Relaxed surfaces of TiWO5 (Pnma)

Miller indices refer to the conventional cell with roughly a = 11.8 Å, b = 5.5 Å, c = 6.9 Å. A slab's termination, or an adsorbate's site, needn't be the most stable one. Unless it was free, the lattice is the bulk crystal's, which may come from another functional.

A (100) slab (40 O, 8 Ti and 8 W atoms), relaxed in r2SCAN+U:
56
Lattice="5.5771 7.0054 0 -5.5771 7.0054 0 0 0 28.0144" pbc="T T F"
O 1.383 3.5 7.51
O 1.39 10.501 7.511
W 1.363 3.848 9.175
W 1.365 10.855 9.175
O -2.74 4.794 9.596
O -0.136 4.768 9.562
O 2.837 4.792 9.593
O -0.136 11.776 9.554
O 1.371 2.298 10.12
O 1.37 9.308 10.125
Ti -1.413 5.853 10.629
Ti 4.165 5.852 10.623
O -0.031 7.025 10.898
O 5.547 7.024 10.894
O -2.747 7.066 10.911
O 2.83 7.068 10.905
Ti -4.199 7.976 11.496
Ti 1.38 7.975 11.497
O -1.411 4.807 12.191
O -1.407 11.811 12.184
O 0.004 2.266 12.545
O -2.857 9.297 12.571
O 0.004 9.267 12.55
O 2.72 9.294 12.576
W -1.414 3.184 13.02
W -1.414 10.189 13.017
O -4.198 6.944 13.261
O 1.386 6.934 13.255
O -1.392 3.436 14.772
O -1.398 10.446 14.768
W -4.175 6.683 15.013
W 1.403 6.684 15.009
O -2.73 5.787 15.448
O -0.013 5.759 15.482
O 2.851 5.798 15.455
O -0.017 12.769 15.485
O -4.174 8.307 15.837
O 1.391 8.312 15.825
Ti -1.392 4.468 16.537
Ti -1.391 11.475 16.534
O 0.012 3.516 17.144
O 2.73 3.56 17.103
O 0.015 10.52 17.133
O 2.73 10.564 17.113
Ti 1.4 2.346 17.4
Ti 1.399 9.347 17.393
O -1.398 5.798 17.914
O 4.19 5.779 17.928
O -2.855 8.301 18.439
O 2.722 8.28 18.413
O 0.118 1.246 18.451
O 0.12 8.259 18.456
W 4.195 7.342 18.851
W -1.382 7.351 18.854
O -1.394 7.006 20.521
O 4.174 7.018 20.521

A (100) slab with H2O added as an adsorbate (2 H, 41 O, 8 Ti and 8 W atoms), relaxed in r2SCAN+U with the first 16 atoms held:
59
Lattice="5.5771 7.0054 0 -5.5771 7.0054 0 0 0 28.0144" pbc="T T F"
O 1.415 3.527 6.273
O 1.416 10.534 6.272
W 1.29 3.854 7.938
W 1.29 10.861 7.937
O -0.263 4.728 8.242
O -0.263 11.734 8.241
O -2.869 4.83 8.453
O 2.708 4.829 8.454
O 1.297 2.291 8.862
O 1.297 9.299 8.861
Ti -1.43 5.85 9.382
Ti 4.146 5.851 9.38
O 0.033 6.941 9.619
O 0.033 13.946 9.619
O -2.684 7.141 9.678
O 2.893 7.143 9.676
Ti -4.206 7.966 10.247
Ti 1.372 7.967 10.23
O -1.406 4.804 10.939
O -1.383 11.811 10.939
O -0.094 2.202 11.27
O -0.087 9.189 11.257
O 2.621 9.348 11.324
O -2.947 9.372 11.316
W -1.45 10.18 11.743
W -1.471 3.175 11.752
O 1.393 6.914 11.988
O -4.17 6.999 12.048
O -1.45 3.441 13.503
O -1.392 10.431 13.496
W 1.455 6.666 13.739
W -4.123 6.708 13.803
O 0.107 5.662 14.247
O -2.614 5.895 14.215
O 2.967 5.875 14.158
O 0.1 12.685 14.269
O 1.37 8.301 14.542
O -4.219 8.28 14.679
Ti -1.359 11.463 15.232
Ti -1.4 4.459 15.261
O 2.66 3.657 15.76
O 2.635 10.672 15.829
O -0.105 3.363 15.853
O -0.073 10.401 15.892
Ti 1.422 9.345 16.099
Ti 1.417 2.429 16.247
O -1.238 5.731 16.685
O 4.247 5.736 16.674
O -2.629 8.283 16.963
O 2.907 8.324 16.967
O 0.274 1.142 17.342
O 0.315 8.205 17.28
W -1.246 7.327 17.551
W 4.268 7.32 17.56
O 1.523 3.364 18.213
H 2.343 3.842 18.384
H 1.401 2.73 18.93
O 4.044 7.004 19.225
O -1.447 7.074 19.229

A (100) slab with NH3 added as an adsorbate (3 H, 1 N, 40 O, 8 Ti and 8 W atoms), relaxed in r2SCAN+U with the first 16 atoms held:
60
Lattice="5.5771 7.0054 0 -5.5771 7.0054 0 0 0 28.0144" pbc="T T F"
O 1.415 3.527 6.273
O 1.416 10.534 6.272
W 1.29 3.854 7.938
W 1.29 10.861 7.937
O -0.263 4.728 8.242
O -0.263 11.734 8.241
O -2.869 4.83 8.453
O 2.708 4.829 8.454
O 1.297 2.291 8.862
O 1.297 9.299 8.861
Ti -1.43 5.85 9.382
Ti 4.146 5.851 9.38
O 0.033 6.941 9.619
O 0.033 13.946 9.619
O -2.684 7.141 9.678
O 2.893 7.143 9.676
Ti 1.371 7.966 10.228
Ti -4.207 7.963 10.255
O -1.415 4.803 10.941
O -1.38 11.817 10.945
O -0.092 9.197 11.234
O -0.096 2.211 11.261
O -2.948 9.385 11.3
O 2.623 9.342 11.352
W -1.451 10.181 11.731
W -1.467 3.179 11.766
O 1.357 6.91 11.975
O -4.162 7.031 12.059
O -1.413 3.448 13.517
O -1.383 10.414 13.493
W 1.499 6.67 13.722
W -4.056 6.746 13.822
O 3.048 5.93 14.075
O -2.549 5.899 14.182
O 0.206 5.627 14.302
O 0.143 12.729 14.354
O 1.423 8.306 14.531
O -4.073 8.283 14.685
Ti -1.201 11.491 15.142
Ti -1.352 4.469 15.274
O 2.609 3.782 15.69
O -0.036 10.388 15.842
O -0.145 3.341 15.938
O -2.921 3.687 15.851
Ti 1.501 9.331 16.096
H 2.386 4.454 16.353
Ti 1.349 2.404 16.531
O 4.113 5.605 16.696
O -1.22 5.81 16.658
O 2.942 8.293 16.943
O 0.299 0.854 17.123
O -2.579 8.404 17.091
O 0.364 8.251 17.293
W 4.257 7.211 17.524
W -1.198 7.378 17.577
N 1.353 3.35 18.169
H 0.595 3.939 18.49
H 2.02 3.19 18.914
O -1.324 7.034 19.243
O 4.124 6.991 19.209

A (100) slab with NH3 added as an adsorbate (3 H, 1 N, 40 O, 8 Ti and 8 W atoms), relaxed in r2SCAN+U with the first 16 atoms held:
60
Lattice="5.5771 7.0054 0 -5.5771 7.0054 0 0 0 28.0144" pbc="T T F"
O 1.415 3.527 6.273
O 1.416 10.534 6.272
W 1.29 3.854 7.938
W 1.29 10.861 7.937
O -0.263 4.728 8.242
O -0.263 11.734 8.241
O -2.869 4.83 8.453
O 2.708 4.829 8.454
O 1.297 2.291 8.862
O 1.297 9.299 8.861
Ti -1.43 5.85 9.382
Ti 4.146 5.851 9.38
O 0.033 6.941 9.619
O 0.033 13.946 9.619
O -2.684 7.141 9.678
O 2.893 7.143 9.676
Ti -4.206 7.966 10.25
Ti 1.371 7.966 10.229
O -1.412 4.805 10.944
O -1.381 11.812 10.937
O -0.086 9.186 11.246
O -0.097 2.209 11.264
O 2.622 9.347 11.334
O -2.948 9.373 11.312
W -1.447 10.178 11.734
W -1.47 3.178 11.759
O 1.388 6.909 11.985
O -4.184 7.013 12.054
O -1.434 3.433 13.514
O -1.378 10.429 13.484
W 1.448 6.668 13.736
W -4.131 6.706 13.809
O -2.625 5.875 14.203
O 2.958 5.874 14.157
O 0.098 5.67 14.251
O 0.082 12.693 14.279
O 1.367 8.308 14.531
O -4.201 8.258 14.706
Ti -1.367 11.458 15.221
Ti -1.406 4.465 15.257
O 2.654 3.627 15.712
O 2.637 10.671 15.838
O -0.109 3.402 15.899
O -0.076 10.401 15.885
Ti 1.417 9.348 16.091
Ti 1.414 2.444 16.285
O 4.193 5.695 16.69
O -1.264 5.768 16.678
O 2.879 8.307 16.961
O -2.658 8.331 17.091
O 0.234 1.1 17.29
O 0.3 8.214 17.279
W -1.255 7.342 17.58
W 4.237 7.293 17.551
N 1.471 3.407 18.28
H 0.636 3.96 18.448
H 2.275 4.019 18.378
H 1.526 2.7 19.005
O 4.032 7.01 19.226
O -1.367 7.013 19.254

A (100) slab (40 O, 8 Ti and 8 W atoms), relaxed in r2SCAN+U with the first 16 atoms held:
56
Lattice="5.5771 7.0054 0 -5.5771 7.0054 0 0 0 28.0144" pbc="T T F"
O 1.415 3.527 6.273
O 1.416 10.534 6.272
W 1.29 3.854 7.938
W 1.29 10.861 7.937
O -0.263 4.728 8.242
O -0.263 11.734 8.241
O -2.869 4.83 8.453
O 2.708 4.829 8.454
O 1.297 2.291 8.862
O 1.297 9.299 8.861
Ti -1.43 5.85 9.382
Ti 4.146 5.851 9.38
O 0.033 6.941 9.619
O 0.033 13.946 9.619
O -2.684 7.141 9.678
O 2.893 7.143 9.676
Ti -4.205 7.967 10.236
Ti 1.372 7.968 10.236
O -1.396 4.8 10.941
O -1.396 11.806 10.939
O -0.088 2.191 11.274
O -0.087 9.197 11.274
O -2.947 9.353 11.331
O 2.63 9.353 11.332
W -1.458 3.174 11.761
W -1.458 10.179 11.759
O -4.179 6.933 11.997
O 1.399 6.933 11.996
O -1.415 3.427 13.513
O -1.416 10.434 13.511
W -4.137 6.675 13.749
W 1.439 6.675 13.749
O 0.069 5.691 14.232
O -2.65 5.843 14.174
O 2.928 5.849 14.178
O 0.067 12.7 14.233
O -4.193 8.299 14.572
O 1.377 8.301 14.57
Ti -1.389 4.464 15.274
Ti -1.388 11.47 15.272
O 2.667 3.636 15.828
O 2.669 10.643 15.835
O -0.049 3.438 15.894
O -0.049 10.442 15.884
Ti 1.414 2.348 16.129
Ti 1.414 9.351 16.129
O -1.316 5.801 16.643
O 4.264 5.79 16.65
O 2.849 8.326 17.05
O -2.726 8.338 17.068
O 0.243 1.222 17.267
O 0.245 8.236 17.271
W -1.307 7.36 17.574
W 4.269 7.355 17.571
O -1.429 7.024 19.237
O 4.14 7.033 19.237
